Relaxed structures from a DFT study of a free-standing 1.99 nm diameter [110] nanowire of Cu (Fm-3m); 69 atoms per repeat

They can include metastable forms, forms that only their symmetry keeps from distorting, and reference structures, such as a clean host or a free molecule. Many lattices were held, and may come from another functional.

A wire (69 Cu atoms), relaxed in PBEsol:
69
Lattice="2.5284 0 0 0 31.2 0 0 -15.6 27.02" pbc="T F F"
Cu 0 4.945 5.307
Cu 1.264 7.088 5.311
Cu 0 9.243 5.302
Cu 1.264 11.39 5.311
Cu 1.264 2.82 5.406
Cu 0 13.52 5.419
Cu 1.264 1.299 7.385
Cu 0 3.451 7.379
Cu 1.264 5.627 7.362
Cu 0 7.796 7.352
Cu 1.264 9.962 7.351
Cu 0 12.133 7.377
Cu 1.264 14.331 7.392
Cu 1.264 -0.147 9.423
Cu 0 1.99 9.405
Cu 1.264 4.179 9.415
Cu 0 6.357 9.409
Cu 1.264 8.527 9.404
Cu 0 10.704 9.401
Cu 1.264 12.883 9.416
Cu 0 15.057 9.413
Cu 1.264 15.764 11.448
Cu 1.264 -1.508 11.515
Cu 0 0.566 11.454
Cu 1.264 2.73 11.462
Cu 0 4.904 11.463
Cu 1.264 7.079 11.462
Cu 0 9.253 11.454
Cu 1.264 11.427 11.453
Cu 0 13.603 11.46
Cu 1.264 1.279 13.512
Cu 0 3.454 13.517
Cu 1.264 5.63 13.513
Cu 0 7.8 13.51
Cu 1.264 9.97 13.507
Cu 0 12.146 13.503
Cu 1.264 14.321 13.508
Cu 0 16.487 13.468
Cu 0 -0.887 13.552
Cu 1.264 17.108 15.505
Cu 1.264 -0.164 15.572
Cu 0 1.997 15.56
Cu 1.264 4.173 15.567
Cu 0 6.347 15.566
Cu 1.264 8.521 15.558
Cu 0 10.696 15.557
Cu 1.264 12.87 15.558
Cu 0 15.034 15.566
Cu 0 0.543 17.607
Cu 1.264 2.717 17.603
Cu 0 4.896 17.619
Cu 1.264 7.073 17.616
Cu 0 9.243 17.611
Cu 1.264 11.421 17.605
Cu 0 13.61 17.615
Cu 1.264 15.747 17.597
Cu 1.264 1.269 19.628
Cu 0 3.467 19.643
Cu 0 12.149 19.641
Cu 1.264 14.301 19.635
Cu 1.264 5.638 19.669
Cu 0 7.804 19.668
Cu 1.264 9.973 19.658
Cu 0 2.08 21.6
Cu 1.264 12.78 21.614
Cu 1.264 4.21 21.709
Cu 0 6.357 21.718
Cu 1.264 8.512 21.709
Cu 0 10.655 21.713

A wire (69 Cu atoms), relaxed in r2SCAN:
69
Lattice="2.5284 0 0 0 31.2 0 0 -15.6 27.02" pbc="T F F"
Cu 0 4.925 5.289
Cu 1.264 7.079 5.277
Cu 2.528 9.243 5.261
Cu 1.264 11.4 5.276
Cu 1.264 2.793 5.383
Cu 2.528 13.542 5.387
Cu 1.264 5.619 7.345
Cu 0 7.796 7.317
Cu 1.264 9.976 7.317
Cu 2.528 12.169 7.346
Cu 1.264 1.256 7.365
Cu 2.528 3.424 7.361
Cu 1.264 14.383 7.363
Cu 1.264 -0.189 9.401
Cu 0 1.959 9.389
Cu 1.264 4.16 9.404
Cu 0 6.354 9.398
Cu 1.264 8.535 9.376
Cu 2.528 10.728 9.374
Cu 1.264 12.925 9.392
Cu 2.528 15.106 9.398
Cu 0 0.532 11.444
Cu 0 9.264 11.434
Cu 1.264 11.453 11.437
Cu 0 13.643 11.449
Cu 1.264 15.805 11.445
Cu 1.264 -1.552 11.502
Cu 1.264 2.711 11.454
Cu 0 4.898 11.461
Cu 1.264 7.083 11.456
Cu 0 -0.913 13.541
Cu 1.264 1.257 13.51
Cu 0 3.437 13.521
Cu 1.264 5.622 13.524
Cu 0 7.8 13.51
Cu 1.264 9.978 13.496
Cu 0 12.163 13.499
Cu 1.264 14.342 13.51
Cu 0 16.513 13.479
Cu 1.264 17.152 15.518
Cu 1.264 -0.205 15.575
Cu 0 1.957 15.571
Cu 1.264 4.147 15.583
Cu 0 6.336 15.586
Cu 1.264 8.517 15.564
Cu 0 10.702 15.559
Cu 1.264 12.889 15.566
Cu 0 15.068 15.576
Cu 0 0.494 17.622
Cu 1.265 2.675 17.628
Cu 0 4.872 17.645
Cu 1.264 7.065 17.644
Cu 0 9.246 17.622
Cu 1.264 11.44 17.615
Cu 0 13.641 17.631
Cu 1.264 15.789 17.619
Cu 1.265 1.217 19.657
Cu 0 3.431 19.674
Cu 1.265 5.624 19.703
Cu 0 7.804 19.703
Cu 1.264 9.981 19.675
Cu 0 12.176 19.659
Cu 1.264 14.344 19.655
Cu 0 2.058 21.633
Cu 1.264 12.807 21.637
Cu 1.264 4.2 21.744
Cu 1.264 8.52 21.744
Cu 0 10.674 21.731
Cu 0 6.357 21.759
